Relaxed structures: MgAg2SnSe4

In MgAg2SnSe4, one Sn atom in 4 was replaced by Si, In or Bi. All runs used one cell of 32 atoms, in which the atoms and the lattice relaxed.

MgAg2SnSe4 (I-42m), relaxed in r2SCAN+SOC:
{"group": "I-42m", "cell": {"a": 5.943, "c": 12.417}, "sites": [["Ag", "4d", 0, 0.5, 0.25], ["Mg", "2a", 0, 0, 0], ["Se", "8i", 0.2469, 0.2469, 0.3792], ["Sn", "2b", 0, 0, 0.5]]}

Si substituting for Sn in MgAg2SnSe4 (I-42m), 1 in 4, relaxed in r2SCAN:
{"group": "I-4m2", "cell": {"a": 8.334, "c": 24.726}, "sites": [["Ag", "16j", 0.24, 0.2444, 0.3771], ["Mg", "4e", 0, 0, 0.2462], ["Mg", "4f", 0, 0.5, 0.5016], ["Se", "8i", 0, 0.2266, 0.4467], ["Se", "8i", 0, 0.246, 0.9385], ["Se", "8i", 0, 0.2488, 0.6908], ["Se", "8i", 0, 0.2571, 0.1868], ["Si", "2b", 0, 0, 0.5], ["Sn", "2a", 0, 0, 0], ["Sn", "2c", 0, 0.5, 0.25], ["Sn", "2d", 0, 0.5, 0.75]]}

Si substituting for Sn in MgAg2SnSe4 (I-42m), 1 in 4, relaxed in PBEsol:
{"group": "I-4m2", "cell": {"a": 8.346, "c": 24.062}, "sites": [["Ag", "16j", 0.2416, 0.2446, 0.3772], ["Mg", "4e", 0, 0, 0.2457], ["Mg", "4f", 0, 0.5, 0.5009], ["Se", "8i", 0, 0.2265, 0.4449], ["Se", "8i", 0, 0.247, 0.937], ["Se", "8i", 0, 0.2482, 0.6891], ["Se", "8i", 0, 0.2572, 0.1847], ["Si", "2b", 0, 0, 0.5], ["Sn", "2a", 0, 0, 0], ["Sn", "2c", 0, 0.5, 0.25], ["Sn", "2d", 0, 0.5, 0.75]]}

In substituting for Sn in MgAg2SnSe4 (I-42m), 1 in 4, relaxed in r2SCAN:
{"group": "I-4m2", "cell": {"a": 8.385, "c": 24.886}, "sites": [["Ag", "16j", 0.2466, 0.253, 0.1242], ["In", "2b", 0, 0, 0.5], ["Mg", "4e", 0, 0, 0.2527], ["Mg", "4f", 0, 0.5, 0.0015], ["Se", "8i", 0, 0.2469, 0.9392], ["Se", "8i", 0, 0.2501, 0.1909], ["Se", "8i", 0, 0.2513, 0.4391], ["Se", "8i", 0, 0.2556, 0.688], ["Sn", "2a", 0, 0, 0], ["Sn", "2c", 0, 0.5, 0.25], ["Sn", "2d", 0, 0.5, 0.75]]}

In substituting for Sn in MgAg2SnSe4 (I-42m), 1 in 4, relaxed in PBEsol:
{"group": "I-4m2", "cell": {"a": 8.376, "c": 24.318}, "sites": [["Ag", "16j", 0.2465, 0.2522, 0.1244], ["In", "2b", 0, 0, 0.5], ["Mg", "4e", 0, 0, 0.2531], ["Mg", "4f", 0, 0.5, 0.0015], ["Se", "8i", 0, 0.2474, 0.9375], ["Se", "8i", 0, 0.2493, 0.1892], ["Se", "8i", 0, 0.2508, 0.4376], ["Se", "8i", 0, 0.2554, 0.686], ["Sn", "2a", 0, 0, 0], ["Sn", "2c", 0, 0.5, 0.25], ["Sn", "2d", 0, 0.5, 0.75]]}

Bi substituting for Sn in MgAg2SnSe4 (I-42m), 1 in 4, relaxed in r2SCAN:
{"group": "I-4m2", "cell": {"a": 8.441, "c": 24.913}, "sites": [["Ag", "16j", 0.2462, 0.2471, 0.1258], ["Bi", "2b", 0, 0, 0.5], ["Mg", "4e", 0, 0, 0.2531], ["Mg", "4f", 0, 0.5, 0.0006], ["Se", "8i", 0, 0.2469, 0.9399], ["Se", "8i", 0, 0.2497, 0.1917], ["Se", "8i", 0, 0.2562, 0.6885], ["Se", "8i", 0, 0.2631, 0.435], ["Sn", "2a", 0, 0, 0], ["Sn", "2c", 0, 0.5, 0.25], ["Sn", "2d", 0, 0.5, 0.75]]}

Bi substituting for Sn in MgAg2SnSe4 (I-42m), 1 in 4, relaxed in PBEsol:
{"group": "I-4m2", "cell": {"a": 8.44, "c": 24.287}, "sites": [["Ag", "16j", 0.2468, 0.2479, 0.1259], ["Bi", "2b", 0, 0, 0.5], ["Mg", "4e", 0, 0, 0.253], ["Mg", "4f", 0, 0.5, 0.5002], ["Se", "8i", 0, 0.2467, 0.9378], ["Se", "8i", 0, 0.2493, 0.1899], ["Se", "8i", 0, 0.2557, 0.6867], ["Se", "8i", 0, 0.2634, 0.4338], ["Sn", "2a", 0, 0, 0], ["Sn", "2c", 0, 0.5, 0.25], ["Sn", "2d", 0, 0.5, 0.75]]}

Bi substituting for Sn in MgAg2SnSe4 (I-42m), 1 in 4, relaxed in r2SCAN+SOC:
{"group": "I-4m2", "cell": {"a": 8.441, "c": 24.907}, "sites": [["Ag", "16j", 0.2461, 0.2471, 0.1259], ["Bi", "2b", 0, 0, 0.5], ["Mg", "4e", 0, 0, 0.2531], ["Mg", "4f", 0, 0.5, 0.0005], ["Se", "8i", 0, 0.2469, 0.9399], ["Se", "8i", 0, 0.2496, 0.1917], ["Se", "8i", 0, 0.2563, 0.6885], ["Se", "8i", 0, 0.2637, 0.4348], ["Sn", "2a", 0, 0, 0], ["Sn", "2c", 0, 0.5, 0.25], ["Sn", "2d", 0, 0.5, 0.75]]}
